Relaxed structures: P42/mnm MgF2(100) on Pnma YFeO3(001)

3 cells of MgF2(100) on 1 of YFeO3(001), with [01-1] along [100]; the film is strained by +4.3% and −2.6% in the plane and −0.3% along its normal. The learned potential PET-MAD placed the film on the substrate, for up to three pairs of terminations. DFT then relaxed up to 6 Å on each side of the interface, with the rest of the substrate held and the rest of the film rigid, and the same atoms of each slab alone.

The interface (48 F, 18 Fe, 24 Mg, 54 O and 18 Y atoms), relaxed in r2SCAN+rVV10:
162
Lattice="5.5883 0 0 0 7.5678 0 0 0 56" pbc="T T F"
O 1.863 0.179 7.31
O 1.863 3.605 7.31
O 0.154 5.675 7.763
Y 2.989 1.895 8.071
Y 2.457 5.678 8.13
Fe 0.194 3.8 8.204
Fe 0.194 7.552 8.207
O 5.286 1.894 8.375
O 3.95 4.162 9.136
O 3.953 7.188 9.135
O 1.101 4.125 9.87
O 1.102 7.222 9.871
O 2.586 1.892 10.207
Y 5.206 5.674 10.592
Fe 2.824 3.789 10.76
Fe 2.825 7.564 10.759
Y 0.389 1.892 10.867
O 3.023 5.676 11.301
O 4.485 0.44 11.786
O 4.484 3.344 11.786
O 1.701 0.429 12.361
O 1.701 3.355 12.361
O 0.217 5.676 12.789
Y 3.186 1.892 13.271
Fe 0 0 13.371
Fe 0 3.784 13.371
Y 2.402 5.676 13.47
O 5.371 1.892 13.952
O 3.887 4.213 14.38
O 3.887 7.139 14.38
O 1.093 4.213 14.988
O 1.093 7.139 14.988
O 2.577 1.892 15.416
Y 5.196 5.676 15.898
Fe 2.794 0 15.997
Fe 2.794 3.784 15.997
Y 0.392 1.892 16.096
O 3.011 5.676 16.579
O 4.496 0.429 17.006
O 4.496 3.355 17.006
O 1.701 0.429 17.614
O 1.701 3.355 17.614
O 0.217 5.676 18.042
Y 3.186 1.892 18.525
Fe 0 0 18.624
Fe 0 3.784 18.624
Y 2.402 5.676 18.723
O 5.371 1.892 19.205
O 3.887 4.213 19.633
O 3.887 7.139 19.633
O 1.093 4.213 20.241
O 1.093 7.139 20.241
O 2.577 1.892 20.669
Y 5.196 5.676 21.151
Fe 2.794 0 21.25
Y 0.392 1.892 21.349
Fe 2.794 3.784 21.25
O 3.011 5.676 21.832
O 4.496 0.429 22.259
O 4.496 3.355 22.259
O 1.701 0.429 22.868
O 1.701 3.355 22.868
O 0.217 5.676 23.295
Y 3.186 1.892 23.778
Fe 0 0 23.877
Fe 0 3.784 23.877
Y 2.402 5.676 23.976
O 5.371 1.892 24.458
O 3.874 4.203 24.852
O 3.886 7.144 24.894
O 1.098 4.227 25.466
O 1.078 7.15 25.504
O 2.567 1.875 25.92
Y 5.188 5.671 26.365
Fe 2.759 3.77 26.45
Fe 2.779 7.553 26.534
Y 0.4 1.8 26.616
O 3.015 5.651 27.034
O 4.487 3.298 27.401
O 4.468 0.402 27.572
O 1.709 0.407 28.143
O 1.666 3.361 28.102
O 0.214 5.653 28.488
Y 3.199 1.953 28.981
Fe 5.467 3.785 28.988
Y 2.416 5.606 29.159
Fe 5.448 7.515 29.233
O 5.399 1.861 29.77
O 3.802 4.097 29.927
O 3.924 6.934 30.295
F 1.213 6.868 30.605
F 0.836 4.266 30.767
F 2.414 1.774 30.968
Mg 4.528 5.072 31.543
Mg 0.667 2.433 31.637
Mg 2.618 7.555 31.775
F 4.681 3.272 32.496
F 2.863 5.725 32.485
F 0.94 0.768 32.655
F 0.023 5.799 33.011
F 3.786 0.714 33.103
F 1.844 3.231 33.078
Mg 3.541 2.524 33.935
Mg 1.678 5 33.917
Mg 5.423 7.544 34.009
F 3.353 4.292 34.825
F 1.515 6.775 34.823
F 5.192 1.77 34.864
F 2.417 1.752 35.363
F 0.552 4.287 35.361
F 4.292 6.797 35.391
Mg 0.751 2.499 36.261
Mg 4.476 5.021 36.261
Mg 2.614 7.544 36.261
F 0.943 0.716 37.135
F 4.668 3.239 37.135
F 2.805 5.761 37.135
F 3.739 0.719 37.671
F 1.876 3.241 37.671
F 0.013 5.764 37.671
Mg 3.546 2.499 38.547
Mg 1.683 5.021 38.547
Mg 5.408 7.544 38.547
F 5.215 1.758 39.425
F 3.352 4.28 39.425
F 1.489 6.803 39.425
F 2.42 1.758 39.957
F 0.557 4.28 39.957
F 4.283 6.803 39.957
Mg 0.751 2.499 40.836
Mg 4.476 5.021 40.836
Mg 2.614 7.544 40.836
F 0.943 0.716 41.71
F 4.668 3.239 41.71
F 2.805 5.761 41.71
F 3.739 0.719 42.245
F 1.876 3.241 42.245
F 0.013 5.764 42.245
Mg 3.546 2.499 43.122
Mg 1.683 5.021 43.122
Mg 5.408 7.544 43.122
F 5.223 1.763 43.996
F 3.361 4.286 43.996
F 1.498 6.808 43.996
F 2.434 1.768 44.56
F 0.571 4.291 44.56
F 4.297 6.813 44.56
Mg 0.751 2.498 45.427
Mg 4.477 5.02 45.427
Mg 2.614 7.543 45.427
F 0.914 0.694 46.284
F 4.64 3.217 46.284
F 2.777 5.739 46.284
F 3.653 0.665 46.932
F 1.79 3.188 46.932
F 5.516 5.71 46.932
Mg 5.462 0.016 47.769
Mg 3.599 2.539 47.769
Mg 1.736 5.061 47.769
F 5.024 1.637 48.707
F 3.162 4.159 48.707
F 1.299 6.682 48.707

The strained slab of P42/mnm MgF2(100) alone (48 F and 24 Mg atoms), relaxed in r2SCAN+rVV10:
72
Lattice="5.5883 0 0 0 7.5678 0 0 0 32" pbc="T T F"
F 2.238 1.638 7.001
F 0.375 4.161 7.001
F 4.1 6.683 7.001
Mg 2.667 0.011 7.924
Mg 0.804 2.534 7.924
Mg 4.529 5.056 7.924
F 0.855 0.659 8.758
F 4.58 3.182 8.758
F 2.717 5.704 8.758
F 3.701 0.687 9.415
F 1.838 3.21 9.415
F 5.564 5.732 9.415
Mg 3.541 2.494 10.26
Mg 1.678 5.016 10.26
Mg 5.403 7.539 10.26
F 5.225 1.763 11.129
F 3.362 4.286 11.129
F 1.499 6.809 11.129
F 2.429 1.761 11.699
F 0.566 4.284 11.699
F 4.292 6.806 11.698
Mg 0.749 2.496 12.571
Mg 4.475 5.019 12.571
Mg 2.612 7.542 12.571
F 0.941 0.714 13.445
F 4.666 3.236 13.445
F 2.804 5.759 13.445
F 3.737 0.716 13.981
F 1.874 3.239 13.981
F 0.011 5.761 13.981
Mg 3.544 2.496 14.857
Mg 1.681 5.019 14.857
Mg 5.407 7.542 14.857
F 5.213 1.756 15.735
F 3.35 4.278 15.735
F 1.487 6.801 15.735
F 2.418 1.756 16.267
F 0.555 4.278 16.267
F 4.281 6.801 16.267
Mg 0.749 2.496 17.146
Mg 4.475 5.019 17.146
Mg 2.612 7.542 17.146
F 0.941 0.714 18.02
F 4.666 3.236 18.02
F 2.804 5.759 18.02
F 3.737 0.716 18.555
F 1.874 3.239 18.555
F 0.011 5.761 18.555
Mg 3.544 2.496 19.432
Mg 1.681 5.019 19.432
Mg 5.407 7.542 19.432
F 5.222 1.761 20.306
F 3.359 4.284 20.306
F 1.496 6.806 20.306
F 2.432 1.766 20.87
F 0.569 4.289 20.87
F 4.295 6.811 20.87
Mg 0.75 2.496 21.737
Mg 4.475 5.018 21.737
Mg 2.612 7.541 21.737
F 0.912 0.692 22.594
F 4.638 3.215 22.594
F 2.775 5.737 22.594
F 3.651 0.663 23.242
F 1.788 3.185 23.242
F 5.514 5.708 23.242
Mg 5.46 0.014 24.079
Mg 3.597 2.537 24.079
Mg 1.735 5.059 24.079
F 5.022 1.635 25.017
F 3.16 4.157 25.017
F 1.297 6.68 25.017
